Relaxed point defects in Ti3O8Tl4 (P-3m1)

Each is one defect in a periodic cell, named by the atoms that it adds and removes. Nearby atoms may have rearranged, and its site needn't be the most stable one. Unless it was free, the lattice is the bulk crystal's, which may come from another functional.

One O vacancy (O31Ti12Tl16, charge +2), loosely relaxed in r2SCAN+rVV10:
59
Lattice="-2.9854 5.1708 -8.7308 -2.9854 5.1708 8.7308 5.9707 10.3416 0" pbc="T T T"
Ti -1.513 7.777 -8.59
Tl 0.08 10.336 -6.228
Tl 3.023 15.437 -6.234
Tl 2.981 12.058 -5.729
Tl -0.025 6.907 -5.533
Tl -2.917 8.543 -3.136
Tl 0.145 13.74 -3.144
Tl 2.884 8.695 -3.032
Tl -2.877 5.127 -2.47
Tl -0.039 10.359 -2.437
O -4.383 9.384 -1.206
O -1.361 14.612 -1.24
O -2.926 7.083 -1.116
O 2.954 7.054 -1.088
O 4.309 9.415 -1.057
O 1.37 14.499 -1.121
O 0.023 17.22 -1.121
O -1.303 4.192 -0.961
O 0.005 6.869 -0.973
O 1.587 9.42 -0.951
O 3.009 12.064 -0.962
O 0.06 1.83 -0.897
O 1.436 4.203 -0.93
O -1.584 9.501 -0.871
O -2.911 12.019 -0.949
O -0.062 12.128 -0.871
Ti -3.194 10.256 -0.17
Ti -1.524 13.154 -0.19
Ti 0.059 15.548 -0.064
Ti -1.518 7.717 0.042
Ti 1.509 7.745 0.042
Ti 1.515 12.957 0.042
Ti 1.479 18.034 -0.045
Ti 0.03 5.181 0.068
Ti 3.003 10.316 0.059
Ti 4.48 12.895 0.077
O -3.069 8.596 0.977
O 3.035 8.57 1.037
O -0.026 13.87 0.962
O -1.332 16.423 0.952
O 1.406 16.418 0.951
O 0.026 18.777 0.963
O 0.053 3.43 1.14
O -1.359 6.121 1.095
O 1.367 6.122 1.124
O 0.004 8.46 1.123
O -4.187 11.226 1.146
O 1.621 11.278 1.13
O 4.325 11.262 1.139
O -2.851 13.526 1.137
O 2.974 13.622 1.105
Tl -0.506 10.63 1.645
Tl -2.977 5.159 2.545
Tl 0.04 7.002 3.098
Tl 2.901 11.975 3.107
Tl -2.947 8.573 5.778
Tl -0.115 10.411 6.124
Tl 2.857 15.593 6.191
Ti 1.488 12.907 8.661

One O vacancy (O31Ti12Tl16, charge +1, atomic moments summing to 0.8 μB), loosely relaxed in r2SCAN+rVV10:
59
Lattice="-2.9854 5.1708 -8.7308 -2.9854 5.1708 8.7308 5.9707 10.3416 0" pbc="T T T"
Ti -1.505 7.777 -8.58
Tl 0.091 10.355 -6.22
Tl 3.014 15.422 -6.23
Tl 2.997 12.051 -5.755
Tl -0.029 6.913 -5.539
Tl -2.92 8.549 -3.121
Tl 0.135 13.724 -3.126
Tl 2.86 8.705 -3.025
Tl -2.863 5.116 -2.485
Tl -0.065 10.361 -2.439
O -1.363 14.608 -1.263
O -4.383 9.389 -1.232
O -2.925 7.069 -1.122
O 2.927 7.059 -1.105
O 4.294 9.426 -1.079
O 1.385 14.501 -1.128
O -0.027 17.248 -1.148
O -1.292 4.188 -0.97
O 0.005 6.861 -0.967
O 1.57 9.432 -0.957
O 3.029 12.065 -0.965
O 0.073 1.831 -0.905
O 1.447 4.203 -0.93
O -1.589 9.49 -0.873
O -2.891 12.009 -0.913
O -0.049 12.137 -0.892
Ti -3.207 10.233 -0.157
Ti -1.507 13.165 -0.176
Ti 0.057 15.561 -0.077
Ti 1.463 18 -0.059
Ti 1.508 7.754 0.045
Ti 0.04 5.19 0.058
Ti -1.545 7.715 0.067
Ti 2.997 10.314 0.058
Ti 4.48 12.885 0.06
Ti 1.507 12.983 0.06
O -1.347 16.435 0.948
O -3.048 8.59 0.992
O 3.016 8.585 1.028
O 0.01 13.844 0.983
O 1.401 16.421 1.021
O 0.008 18.782 0.959
O 0.066 3.426 1.138
O -1.354 6.107 1.102
O 1.371 6.125 1.13
O 0 8.459 1.133
O 1.626 11.279 1.128
O 4.332 11.256 1.135
O 2.992 13.623 1.105
O -4.199 11.228 1.16
O -2.851 13.537 1.151
Tl -0.508 10.636 1.641
Tl -2.975 5.152 2.562
Tl 0.039 6.983 3.095
Tl 2.919 11.985 3.102
Tl -2.927 8.573 5.783
Tl -0.111 10.412 6.121
Tl 2.854 15.596 6.181
Ti 1.501 12.903 8.631

One Ti vacancy (O32Ti11Tl16, charge -4), loosely relaxed in r2SCAN+rVV10:
59
Lattice="-2.9854 5.1708 -8.7308 -2.9854 5.1708 8.7308 5.9707 10.3416 0" pbc="T T T"
O -1.556 6.334 -7.368
Tl -0.006 10.373 -6.206
Tl 2.903 15.439 -6.191
Tl -0.014 6.878 -5.665
Tl -2.983 8.63 -3.069
Tl -0.071 13.759 -2.939
Tl 0.078 10.413 -2.541
Tl 2.985 15.476 -2.528
O -4.545 9.163 -1.383
O -1.433 9.171 -1.373
O -1.367 4.203 -1.088
O 0.109 6.832 -1.068
O -2.986 6.996 -1.131
O 2.978 7.05 -1.087
O 1.64 9.407 -1.084
O 4.327 9.409 -1.087
O 1.368 14.546 -1.079
O -0.118 17.166 -1.073
O 0.002 1.852 -0.998
O 1.336 4.222 -1.012
O 2.978 12.053 -1.01
O -2.985 12.221 -0.975
O -0.009 12.195 -0.981
O -1.34 14.56 -1.003
Ti -4.408 7.894 -0.098
Ti -1.563 7.895 -0.094
Ti -1.459 2.605 0.035
Ti 0.003 5.169 0.002
Ti 1.453 7.74 -0.046
Ti 2.989 10.34 -0.001
Ti 1.455 12.939 0.048
Ti 0.002 15.511 -0.002
Ti -1.462 18.077 -0.042
Ti -4.411 12.782 0.088
Ti -1.569 12.79 0.097
O -1.339 6.116 1.005
O -2.987 8.458 0.97
O -0.006 8.488 0.992
O 2.989 8.628 1.008
O 1.335 16.462 1.008
O 0.003 18.826 0.982
O -0.112 3.507 1.064
O 1.364 6.136 1.084
O 1.641 11.272 1.087
O 4.328 11.274 1.079
O 2.99 13.63 1.084
O -2.995 13.685 1.129
O 0.114 13.854 1.074
O -1.373 16.477 1.081
O -1.43 11.523 1.387
Tl -2.986 5.243 2.402
Tl 0.075 10.273 2.557
Tl -0.076 6.914 2.944
Tl 0.066 17.262 2.941
Tl 2.993 12.1 3.019
Tl -0.007 13.752 5.709
Tl -2.913 8.601 5.781
Tl 2.906 15.578 6.173
Tl 0.003 10.267 6.327

One Tl vacancy (O32Ti12Tl15, charge -1), relaxed in r2SCAN+rVV10:
59
Lattice="-2.9854 5.1708 -8.7308 -2.9854 5.1708 8.7308 5.9707 10.3416 0" pbc="T T T"
Ti 1.498 12.917 -8.707
Tl -2.869 5.234 -6.214
Tl -0.006 10.207 -6.212
Tl 2.972 12.073 -5.718
Tl -2.995 8.609 -3.02
Tl -0.004 13.788 -3.016
Tl 0.005 10.346 -2.474
Tl 2.977 15.511 -2.483
O -0.027 1.896 -1.082
O 1.329 4.253 -1.085
O -4.348 9.368 -1.089
O -1.63 9.368 -1.089
O -2.99 12.068 -1.073
O 0.034 12.242 -1.083
O -1.323 14.589 -1.083
O -1.373 4.24 -1.048
O 0.013 6.9 -1.029
O -2.99 7.03 -1.044
O 2.986 7.052 -1.036
O 1.635 9.398 -1.034
O 4.346 9.396 -1.032
O 2.984 12.049 -1.023
O 1.375 14.581 -1.038
O -0.009 17.238 -1.027
Ti -1.495 2.597 0.004
Ti 0.013 5.178 -0.017
Ti -4.476 7.777 -0.007
Ti -1.5 7.764 -0.005
Ti 1.495 7.758 0.026
Ti 2.998 10.342 0.027
Ti -2.98 10.384 0.002
Ti -4.476 12.907 0.015
Ti -1.524 12.935 0.033
Ti 1.475 12.911 -0.012
Ti 0.002 15.513 -0.004
O -1.602 11.269 0.944
O 0.001 3.447 1.021
O -2.983 8.622 1.017
O -4.366 11.27 0.952
O -2.988 13.664 0.952
O -0.004 13.785 1.027
O -1.355 6.116 1.055
O 1.358 6.105 1.07
O -0.002 8.466 1.064
O 2.99 8.612 1.056
O 1.623 11.278 1.066
O 4.35 11.284 1.072
O 2.994 13.627 1.063
O -1.363 16.443 1.067
O 1.348 16.46 1.066
O 0.005 18.809 1.069
Tl -0.116 10.401 2.513
Tl 2.984 15.511 2.473
Tl -0.006 6.894 3.007
Tl 2.979 12.061 3.012
Tl -2.988 8.61 5.713
Tl 0.002 13.787 5.731
Tl 0.009 10.345 6.253
Tl 2.978 15.518 6.252

One interstitial O atom (O33Ti12Tl16, charge -2), loosely relaxed in r2SCAN+rVV10:
61
Lattice="-2.9854 5.1708 -8.7308 -2.9854 5.1708 8.7308 5.9707 10.3416 0" pbc="T T T"
Tl -2.939 5.2 -6.251
Tl -0.017 10.343 -6.279
Tl 3.004 12.117 -5.738
Tl -0.114 7.019 -5.167
Tl -3.014 8.641 -3.034
Tl -0.071 13.794 -2.961
Tl 0.035 10.37 -2.486
Tl 2.958 15.503 -2.514
O -0.008 1.905 -1.09
O -1.364 4.232 -1.093
O 1.356 4.23 -1.104
O 0.009 6.869 -1.133
O -2.988 7.047 -1.109
O 3.036 7.074 -1.141
O -4.328 9.389 -1.076
O -1.633 9.413 -1.111
O 1.662 9.426 -1.093
O 4.412 9.448 -0.972
O -2.943 12.079 -1.018
O 2.986 12.076 -1.029
O 0.004 12.215 -1.006
O -1.322 14.557 -0.96
O 1.365 14.569 -1.036
O 0.017 17.213 -1.044
Ti 0.017 5.168 -0.067
Ti 1.505 7.75 -0.143
Ti -1.47 7.772 -0.059
Ti -1.466 2.579 -0.006
Ti -4.474 7.772 -0.018
Ti 2.992 10.316 -0.017
Ti -2.971 10.37 0.034
Ti -4.431 12.926 -0.006
Ti 1.52 12.915 0.014
Ti -0.002 15.509 0.016
Ti -1.463 12.926 0.113
O 0.021 8.439 0.917
O -4.394 11.258 0.942
O 0.007 3.47 1
O -1.34 6.122 0.993
O 1.378 6.117 0.972
O -2.952 8.604 1.001
O 2.977 8.595 0.986
O 0.034 18.8 1.035
O -1.651 11.264 1.107
O 1.654 11.296 1.075
O 4.348 11.315 1.07
O -2.994 13.633 1.062
O 3.008 13.654 1.056
O 0.04 13.783 1.09
O -1.337 16.473 1.072
O 1.387 16.466 1.067
Tl -2.937 5.203 2.474
Tl -0.024 10.359 2.619
Tl 0.044 6.971 2.922
Tl 2.969 12.081 3.001
O -0.999 12.115 4.341
Tl -0.028 13.979 5.113
Tl -2.959 8.634 5.702
Tl 0.017 10.397 6.07
Tl 2.96 15.513 6.222
Ti 1.486 12.939 8.653

One interstitial O atom (O33Ti12Tl16, charge -1, atomic moments summing to 0.8 μB), loosely relaxed in r2SCAN+rVV10:
61
Lattice="-2.9854 5.1708 -8.7308 -2.9854 5.1708 8.7308 5.9707 10.3416 0" pbc="T T T"
Tl -2.938 5.19 -6.251
Tl -0.018 10.357 -6.268
Tl 2.97 12.107 -5.741
Tl 0.002 6.991 -5.383
Tl -2.976 8.648 -3.04
Tl 0.001 13.763 -2.989
Tl 0.038 10.36 -2.475
Tl 2.959 15.534 -2.502
O 2.997 7.078 -1.161
O -0.02 1.916 -1.091
O -1.379 4.251 -1.068
O 1.336 4.254 -1.099
O -0.008 6.923 -1.072
O -2.975 7.069 -1.075
O -4.334 9.403 -1.085
O -1.626 9.434 -1.067
O 0.018 17.221 -1.056
O 1.634 9.44 -1.035
O 4.381 9.438 -1.007
O -2.957 12.09 -1.029
O 2.969 12.067 -1.002
O 0.005 12.204 -0.99
O -1.314 14.556 -1
O 1.375 14.563 -1.028
Ti 1.508 7.754 -0.1
Ti -1.473 2.581 0.001
Ti -0.002 5.181 -0.044
Ti -4.485 7.781 -0.015
Ti -1.5 7.792 -0.015
Ti 3.009 10.31 -0.006
Ti -3.001 10.381 0.003
Ti -4.447 12.946 -0.007
Ti 1.514 12.93 0.028
Ti 0.006 15.514 0.011
Ti -1.472 12.949 0.071
O 0.002 3.478 1.005
O -1.347 6.142 1.029
O 1.365 6.131 0.999
O 0.013 8.484 1.024
O -2.986 8.634 1.016
O 2.995 8.584 0.996
O -4.396 11.286 0.953
O -3 13.658 1.04
O -1.356 16.47 1.035
O 0.008 18.806 1.019
O -1.671 11.285 1.107
O 1.65 11.289 1.124
O 4.353 11.311 1.071
O 3 13.648 1.07
O 0.021 13.799 1.077
O 1.372 16.474 1.057
Tl -2.96 5.205 2.487
Tl -0.039 10.42 2.452
Tl 0.034 6.964 2.976
Tl 3.006 12.097 3.046
O -0.734 11.893 4.011
Tl -0.026 13.803 5.313
Tl -3.002 8.644 5.695
Tl 0.034 10.284 6.097
Tl 2.955 15.524 6.223
Ti 1.483 12.924 8.645

One interstitial Ti atom (O32Ti13Tl16, charge +4), loosely relaxed in r2SCAN+rVV10:
61
Lattice="-2.9854 5.1708 -8.7308 -2.9854 5.1708 8.7308 5.9707 10.3416 0" pbc="T T T"
Tl -0.072 10.363 -6.192
Tl -2.976 5.172 -5.714
Tl -0.039 6.864 -5.626
Tl 2.981 12.098 -5.619
Tl -3.022 8.627 -3.114
Tl 0.004 13.786 -3.008
Tl 0.013 10.419 -2.54
Tl 2.911 15.464 -2.447
O -1.342 4.149 -1.131
O 1.357 4.154 -1.139
O 0.011 6.892 -1.129
O -3.047 7.092 -1.127
O 3.048 7.094 -1.126
O -1.689 9.429 -1.142
O 1.698 9.429 -1.126
O 0.001 1.671 -1.024
O -4.52 9.496 -1.024
O 4.514 9.499 -1.011
O -2.959 12.074 -0.977
O 2.956 12.072 -0.962
O -0.007 17.203 -0.965
O -0.002 12.204 -0.93
O -1.372 14.579 -0.934
O 1.369 14.577 -0.905
Ti 0.017 5.193 -0.076
Ti 1.492 7.747 -0.06
Ti -1.46 7.757 -0.077
Ti 1.531 2.665 -0.003
Ti -4.425 7.682 0.004
Ti -2.889 10.347 -0.01
Ti 2.892 10.339 0.003
Ti 4.429 13 -0.001
Ti -1.534 18.015 0.002
Ti 0.001 20.679 -0.002
Ti -1.489 12.938 0.061
Ti 1.455 12.92 0.076
Ti -0.012 15.493 0.066
O -1.366 6.1 0.903
O 1.374 6.098 0.93
O 0.004 8.474 0.926
O 0.009 3.471 0.964
O -2.954 8.602 0.961
O 2.961 8.601 0.975
O -4.51 11.178 1.007
O 4.522 11.181 1.02
O 0.003 19.006 1.023
O -1.696 11.247 1.123
O 1.69 11.246 1.138
O -3.044 13.584 1.122
O 3.048 13.583 1.126
O -0.01 13.782 1.126
O -1.355 16.523 1.135
O 1.344 16.528 1.128
Tl -2.908 5.211 2.447
Tl -0.014 10.255 2.537
Tl -0.002 6.887 3.006
Tl 3.02 12.046 3.112
Tl -2.982 8.58 5.617
Tl 0.044 13.814 5.623
Tl 2.98 15.511 5.709
Tl 0.073 10.316 6.188

One interstitial Tl atom (O32Ti12Tl17, charge +3), loosely relaxed in r2SCAN+rVV10:
61
Lattice="-2.9854 5.1708 -8.7308 -2.9854 5.1708 8.7308 5.9707 10.3416 0" pbc="T T T"
Tl 0.012 10.292 -6.279
Tl -2.959 5.161 -6.211
Tl 2.975 11.986 -5.669
Tl -0.656 6.602 -3.224
Tl 0.009 13.76 -3.215
Tl -3.172 8.732 -3.052
Tl -0.001 10.199 -2.491
Tl -2.978 5.164 -2.14
O 0.004 12.174 -1.231
O 1.354 14.547 -1.233
O -1.365 14.553 -1.223
O -1.33 4.182 -1.063
O -3.01 7.082 -1.064
O -3.037 12.019 -1.115
O 3.023 11.998 -1.051
O -0.003 1.836 -1.028
O 1.345 4.215 -1.044
O -0.003 6.878 -1.034
O 2.971 7.023 -1.01
O -4.39 9.397 -1.027
O -1.651 9.377 -1.036
O 1.622 9.37 -1.017
O 4.339 9.377 -1.036
O -0.026 17.259 -1.048
Ti -1.479 12.901 -0.258
Ti -3.015 10.321 -0.062
Ti 1.502 12.865 -0.058
Ti -0.052 15.512 -0.052
Ti 2.991 10.321 -0.013
Ti 4.474 12.869 0.046
Ti 1.441 18.07 0.035
Ti 0.006 5.135 0.08
Ti -1.526 7.783 0.108
Ti 1.538 7.757 0.052
O -0.005 13.755 0.845
O -1.586 11.285 0.939
O -2.931 13.64 0.938
O 0.002 3.423 1.032
O -1.388 6.083 1.03
O -3.005 8.606 1.04
O 1.591 11.29 0.996
O 2.945 13.628 0.959
O -1.357 16.38 1.005
O 1.346 16.382 0.961
O 1.328 6.09 1.096
O -0.015 8.428 1.091
O 2.983 8.59 1.053
O -4.306 11.292 1.094
O 4.323 11.259 1.097
O -0.017 18.761 1.099
Tl -0.011 10.356 2.442
Tl 2.941 15.462 2.479
Tl -2.784 12.152 2.657
Tl -0.037 6.862 3.103
Tl 2.93 12.059 3.059
Tl -2.97 8.443 5.678
Tl 0.015 13.763 5.674
Tl -0.075 10.377 6.219
Tl 2.933 15.496 6.244
Ti -1.498 7.758 8.672
Ti 1.487 12.919 8.727

One interstitial Tl atom (O32Ti12Tl17, charge +1), relaxed in r2SCAN+rVV10:
61
Lattice="-2.9854 5.1708 -8.7308 -2.9854 5.1708 8.7308 5.9707 10.3416 0" pbc="T T T"
Ti -1.524 7.722 -8.652
Ti 1.459 12.884 -8.685
Tl -0.17 10.366 -6.287
Tl -2.912 5.195 -6.191
Tl 2.938 12.01 -5.668
Tl -0.525 6.589 -3.51
Tl 0.008 13.773 -3.138
Tl -3.159 8.659 -3.008
Tl -0.017 10.263 -2.526
Tl 2.864 15.435 -2.426
O -0.048 6.849 -1.15
O -0.013 12.193 -1.166
O -1.37 14.554 -1.168
O -1.418 4.178 -1.064
O 1.289 4.181 -1.103
O -3.057 7.004 -1.06
O 2.991 7.048 -1.085
O -1.693 9.341 -1.105
O 1.65 9.389 -1.092
O -3.05 12.01 -1.118
O -0.062 1.84 -1.014
O -4.397 9.35 -1.014
O 4.371 9.393 -0.957
O 2.961 12.016 -1.009
O 1.305 14.522 -1.04
O -0.04 17.211 -1.006
Ti -1.591 12.87 -0.282
Ti 1.477 7.751 -0.071
Ti -0.03 5.106 -0.036
Ti -1.57 7.72 -0.031
Ti 2.983 10.31 0.044
Ti 1.448 12.856 0.004
Ti 4.423 12.891 0.01
Ti -0.039 15.48 0.012
Ti 1.426 18.071 0.014
Ti -2.99 10.31 0.074
O -0.028 8.412 0.948
O -1.605 11.276 0.934
O -2.968 13.63 0.93
O -0.019 3.441 1.036
O -1.383 6.08 1.004
O 1.311 6.093 0.952
O -2.985 8.581 1.036
O 2.916 8.562 1.035
O -4.353 11.255 1.01
O -0.071 13.728 0.997
O 1.563 11.233 1.056
O 4.295 11.265 1.114
O 2.915 13.592 1.053
O -1.415 16.385 1.059
O 1.301 16.388 1.06
O -0.03 18.744 1.116
Tl -0.04 10.155 2.448
Tl 2.973 15.485 2.487
Tl -1.498 12.906 2.86
Tl -0.055 6.846 3
Tl 2.925 12.035 3.059
Tl -3.013 8.434 5.721
Tl 0.18 13.872 5.736
Tl -0.063 10.35 6.204
Tl -2.976 5.167 6.293

One interstitial Tl atom (O32Ti12Tl17, charge +2, atomic moments summing to 0.8 μB), loosely relaxed in r2SCAN+rVV10:
61
Lattice="-2.9854 5.1708 -8.7308 -2.9854 5.1708 8.7308 5.9707 10.3416 0" pbc="T T T"
Tl 0.005 10.284 -6.268
Tl -2.917 5.18 -6.224
Tl 2.97 12.025 -5.675
Tl -0.641 6.737 -3.191
Tl 0.028 13.778 -3.203
Tl -3.209 8.692 -3.055
Tl 0.004 10.23 -2.5
Tl 2.921 15.453 -2.33
O 0.019 12.194 -1.239
O -1.347 14.558 -1.228
O -0.02 1.853 -1.054
O 1.32 4.227 -1.063
O -1.66 9.334 -1.084
O -3.044 12.014 -1.144
O 1.34 14.54 -1.124
O -1.365 4.214 -1.038
O 0.009 6.875 -0.986
O -3 7.03 -1.048
O 2.967 7.019 -1.01
O -4.392 9.374 -1.05
O 1.616 9.363 -1.017
O 4.333 9.372 -1.045
O 3.003 12.014 -1.044
O -0.021 17.231 -1.042
Ti -1.502 12.885 -0.277
Ti -3.018 10.314 -0.062
Ti 2.99 10.327 -0.008
Ti 1.477 12.882 -0.026
Ti 4.461 12.891 0.014
Ti -0.051 15.48 -0.026
Ti 1.462 18.04 0.004
Ti -1.487 18.086 0.005
Ti -0.009 5.128 0.079
Ti 1.535 7.747 0.069
Ti -1.534 7.767 0.099
O -1.56 11.255 0.857
O -2.932 13.653 0.878
O -0.047 13.729 0.896
O 0.005 3.414 1.035
O -3.005 8.61 1.035
O 1.592 11.268 1.016
O 2.942 13.607 1.003
O -1.372 16.388 1.024
O 1.329 16.387 1.005
O -1.383 6.085 1.07
O 1.332 6.085 1.116
O -0.018 8.432 1.1
O 2.989 8.594 1.058
O -4.275 11.302 1.062
O 4.331 11.26 1.077
O -0.007 18.763 1.081
Tl -0.003 10.334 2.452
Tl 2.94 15.459 2.503
Tl -2.63 12.208 2.704
Tl -0.034 6.862 3.106
Tl 2.966 12.035 3.053
Tl -3.008 8.501 5.686
Tl 0.02 13.764 5.688
Tl -0.063 10.371 6.209
Tl 2.93 15.511 6.231
Ti -1.503 7.753 8.681

O in place of one Ti atom (O33Ti11Tl16, charge +2, atomic moments summing to 1.6 μB), loosely relaxed in r2SCAN+rVV10:
60
Lattice="-2.9854 5.1708 -8.7308 -2.9854 5.1708 8.7308 5.9707 10.3416 0" pbc="T T T"
Ti -1.456 7.649 -8.582
O -1.507 6.387 -7.184
Tl 2.911 15.464 -6.41
Tl 0.008 10.431 -6.084
Tl 3.025 12.092 -5.704
Tl -3.014 8.58 -3.433
Tl -0.121 13.773 -3.116
Tl 2.984 15.336 -2.592
O -1.403 8.885 -1.823
O -3.071 6.992 -1.256
O 1.668 9.397 -1.171
O 0.001 12.375 -1.191
O 0.143 6.676 -1.135
O 3.008 7.051 -1.087
O 4.364 9.432 -1.088
O 1.342 14.609 -1.097
O -0.025 17.23 -1.093
O -1.347 4.193 -1.024
O 3.049 12.116 -1.035
O -1.405 14.623 -1.046
O 0.019 1.811 -0.855
O 1.374 4.205 -0.869
O -4.147 9.48 -0.89
Tl -0.334 10.369 -0.873
O -3.041 12.294 -0.938
Ti -1.368 7.521 -0.444
Ti 2.987 10.427 -0.114
Ti 1.448 17.811 -0.125
Ti 1.58 7.697 -0.03
Ti 4.473 7.823 -0.024
Ti 1.514 13.059 -0.001
Ti -0.152 15.452 -0.007
Ti -1.47 2.635 0.054
Ti 0.07 5.087 0.133
O -3.255 9.81 0.069
Ti -1.648 12.944 0.108
O -0.102 8.562 0.657
O -2.966 8.672 0.815
O -1.416 6.188 0.917
O 1.531 11.259 0.866
O 0.079 18.823 0.946
O 2.982 8.608 0.974
O 0.066 13.883 1.026
O 1.404 16.444 1.034
O 4.241 11.248 1.136
O -1.31 11.394 1.058
O 2.949 13.623 1.102
O -1.354 16.512 1.068
O -0.123 3.506 1.162
O 1.318 6.214 1.163
O -2.936 13.669 1.244
Tl -2.915 5.167 2.504
Tl 0.11 10.252 2.539
Tl -0.199 7.058 2.975
Tl -2.774 11.936 3.106
Tl 2.872 12.033 3.058
Tl -0.123 13.813 5.594
Tl -2.892 8.618 5.807
Tl -2.949 5.252 6.245
Tl -0.102 10.3 6.241

O in place of one Ti atom (O33Ti11Tl16, charge -2), loosely relaxed in r2SCAN+rVV10:
60
Lattice="-2.9854 5.1708 -8.7308 -2.9854 5.1708 8.7308 5.9707 10.3416 0" pbc="T T T"
Tl -0.011 10.467 -6.28
Tl -2.921 5.085 -6.213
Tl 0.078 7.385 -5.482
Tl -2.989 8.671 -3.044
Tl 0.077 13.73 -3.047
Tl 0.044 10.359 -2.539
Tl 2.983 15.442 -2.523
O -4.502 9.185 -1.329
O -1.485 9.206 -1.312
O -2.982 6.963 -1.179
O -2.992 12.38 -1.197
O -1.297 14.593 -1.175
O -1.387 4.144 -1.058
O 1.312 4.264 -1.145
O 0.057 6.814 -1.079
O 2.984 7.043 -1.114
O 1.642 9.395 -1.053
O 1.393 14.491 -1.052
O -0.056 17.148 -1.073
O 0.034 1.817 -0.968
O 4.334 9.398 -1.047
O 2.992 12.022 -0.954
O -0.018 12.16 -1
Ti -1.566 13.018 -0.177
Ti 1.438 7.676 -0.071
Ti -4.41 7.847 -0.125
Ti -1.568 7.863 -0.118
Ti -1.448 18.04 -0.059
Ti -0.105 5.155 0.005
Ti 0.084 15.507 0.005
Ti 2.971 10.243 0.056
Ti 1.478 12.875 0.052
Ti 4.509 12.856 0.078
O 0.004 3.459 1.025
O -1.351 6.044 1.029
O 1.346 6.101 1.039
O -2.99 8.274 1.004
O -0.009 8.442 0.992
O 2.997 8.566 1.027
O -2.96 13.785 0.963
O -0.014 13.777 1.014
O -1.353 16.435 1.036
O 1.346 16.373 1.034
O 0.017 18.782 0.992
O -3.046 10.7 1.067
O 1.606 11.228 1.121
O 4.353 11.235 1.14
O 2.986 13.578 1.126
O -1.807 11.469 1.223
O -4.216 11.567 1.337
Tl -2.981 5.19 2.477
Tl -0.094 10.262 2.476
Tl 0.074 17.241 2.946
Tl -0.082 6.898 2.953
Tl 2.967 12.033 3.055
Tl -3.043 8.574 5.695
Tl 0.017 13.831 5.713
Tl 0.005 10.35 6.176
Tl 2.937 15.553 6.2
Ti -1.404 7.855 8.57

O in place of one Ti atom (O33Ti11Tl16, charge -4), loosely relaxed in r2SCAN+rVV10:
60
Lattice="-2.9854 5.1708 -8.7308 -2.9854 5.1708 8.7308 5.9707 10.3416 0" pbc="T T T"
O -1.571 6.341 -7.361
Tl -0.009 10.382 -6.259
Tl 2.881 15.409 -6.272
Tl -0.329 7.02 -5.509
Tl -3.009 8.646 -3.088
Tl -0.152 13.703 -2.955
Tl 2.981 15.472 -2.568
Tl 0.008 10.407 -2.526
O -4.569 9.163 -1.436
O -1.487 9.153 -1.397
O -3.011 6.975 -1.177
O 1.34 14.54 -1.155
O -1.372 4.179 -1.132
O 0.072 6.807 -1.101
O 2.94 7.036 -1.132
O 1.596 9.39 -1.116
O 4.281 9.398 -1.143
O 2.952 12.057 -1.053
O -0.146 17.159 -1.142
O 0.001 1.835 -1.018
O 1.328 4.198 -1.012
O -0.013 12.186 -0.969
O -2.97 12.264 -1.002
O -1.38 14.512 -1.025
Ti -4.442 7.863 -0.17
Ti 1.405 7.708 -0.088
Ti -1.604 7.888 -0.105
Ti -0.033 15.49 -0.067
Ti -1.456 2.576 0.01
Ti -0.04 5.137 -0.028
Ti 2.942 10.309 -0.029
Ti -4.379 12.757 0.032
Ti 1.478 12.935 -0.042
Ti -1.526 12.781 0.213
O -3.047 8.399 0.942
O -1.703 11.019 0.92
O 1.293 16.446 0.945
O -0.03 18.809 0.908
O -0.155 3.502 1.049
O -1.376 6.095 0.973
O 1.338 6.113 1.049
O -0.037 8.449 0.962
O 2.957 8.624 0.964
O 1.63 11.269 1.046
O 4.306 11.259 1.028
O 2.976 13.631 1.037
O 0.096 13.875 1.014
O -1.408 16.469 1.011
O -2.988 13.636 1.153
O -1.197 11.842 2.042
Tl 2.923 15.579 2.342
Tl 0.352 10.089 2.635
Tl -0.107 6.803 2.912
Tl 0.036 17.256 2.873
Tl 3.02 12.147 2.961
Tl -0.07 13.747 5.676
Tl -2.918 8.579 5.762
Tl 2.87 15.568 6.151
Tl -0.03 10.241 6.328
Ti 1.498 12.894 8.622

O in place of one Ti atom (O33Ti11Tl16, charge +1, atomic moments summing to 0.8 μB), loosely relaxed in r2SCAN+rVV10:
60
Lattice="-2.9854 5.1708 -8.7308 -2.9854 5.1708 8.7308 5.9707 10.3416 0" pbc="T T T"
Ti -1.46 7.615 -8.534
O -1.528 6.4 -7.141
Tl 2.905 15.455 -6.355
Tl 0.025 10.468 -6.077
Tl 3.057 12.123 -5.755
Tl -3.032 8.605 -3.366
Tl 2.818 8.704 -3.105
Tl -0.14 13.734 -3.078
Tl 3.007 15.278 -2.6
O -1.285 8.787 -1.888
O -3.059 6.893 -1.315
O -0.014 12.344 -1.151
O 0.156 6.656 -1.103
O 2.984 7.076 -1.103
O -4.098 9.396 -1.096
O 1.613 9.428 -1.125
O 4.32 9.452 -1.098
O 1.345 14.589 -1.126
O -0.038 17.264 -1.126
O -1.334 4.172 -1.035
O 3.033 12.117 -1.015
O -1.391 14.638 -1.037
O 1.388 4.187 -0.858
O -3.016 12.31 -0.898
O 0.029 1.8 -0.834
Tl -0.477 10.353 -0.8
Ti -1.435 7.492 -0.446
Ti 1.468 17.91 -0.192
O -3.163 9.792 -0.069
Ti 2.956 10.422 -0.087
Ti 1.546 7.705 -0.042
Ti 4.473 7.845 -0.034
Ti 1.503 13.049 0.006
Ti -0.11 15.5 -0.029
Ti -1.467 2.627 0.072
Ti 0.096 5.086 0.129
Ti -1.645 12.993 0.145
O -0.125 8.547 0.684
O -2.927 8.578 0.701
O -1.415 6.15 0.917
O 1.533 11.285 0.917
O 0.06 18.859 0.907
O 2.973 8.614 0.977
O 0.088 13.932 1.03
O -1.343 16.525 1.046
O 1.413 16.503 0.973
O 4.242 11.247 1.145
O -1.303 11.441 1.122
O 2.949 13.635 1.104
O -0.121 3.495 1.166
O 1.325 6.213 1.176
O -2.941 13.692 1.282
Tl -2.964 5.2 2.48
Tl 0.118 10.246 2.562
Tl -0.226 7.053 2.942
Tl -2.785 11.929 3.131
Tl 2.887 12.061 3.066
Tl -2.86 8.566 5.832
Tl -2.922 5.227 6.286
Tl -0.104 10.312 6.267
